Relaxed point defects in Y2AuSe (Cmcm)

Each is one defect in a periodic cell, named by the atoms that it adds and removes. Nearby atoms may have rearranged, and its site needn't be the most stable one. Unless it was free, the lattice is the bulk crystal's, which may come from another functional.

One Se vacancy (Au12Se11Y24), relaxed in r2SCAN:
47
Lattice="-3.9474 0 8.5769 -1.9737 11.4157 0 -9.8686 -11.4157 0" pbc="T T T"
Y -9.87 -9.834 1.072
Y -9.868 -4.15 1.075
Y -5.922 -4.113 1.073
Au -9.862 -1.072 1.075
Au -5.925 -1.052 1.074
Au -1.97 -1.033 1.068
Y -7.897 1.499 1.076
Y -3.953 1.507 1.069
Se -7.933 4.396 1.076
Se -3.921 4.401 1.068
Y -3.932 7.311 1.07
Y -11.832 -7.318 3.217
Y -7.913 -7.318 3.237
Se -11.828 -4.406 3.211
Se -7.899 -4.411 3.216
Y -11.838 -1.495 3.206
Y -7.894 -1.505 3.221
Y -3.942 -1.497 3.209
Au -9.881 1.049 3.212
Au -5.923 1.044 3.215
Au -1.964 1.056 3.207
Y -5.925 4.109 3.197
Se -5.915 7.017 3.212
Y -3.947 1.498 5.348
Se -3.943 4.399 5.333
Se -9.887 -7.019 5.388
Y -9.87 -4.107 5.362
Au -13.813 -1.045 5.357
Au -9.873 -1.046 5.365
Au -5.914 -1.047 5.36
Y -11.85 1.497 5.373
Y -7.899 1.496 5.36
Se -7.902 4.399 5.36
Y -7.886 7.303 5.363
Y -3.936 7.314 5.356
Y -11.866 -7.322 7.506
Se -11.849 -4.412 7.514
Se -7.889 -4.397 7.508
Y -11.842 -1.506 7.508
Y -7.891 -1.495 7.505
Au -13.829 1.047 7.516
Au -9.871 1.046 7.506
Au -5.913 1.058 7.506
Y -9.879 4.111 7.524
Y -5.918 4.1 7.481
Se -5.904 7.008 7.506
Y -5.914 9.921 7.514
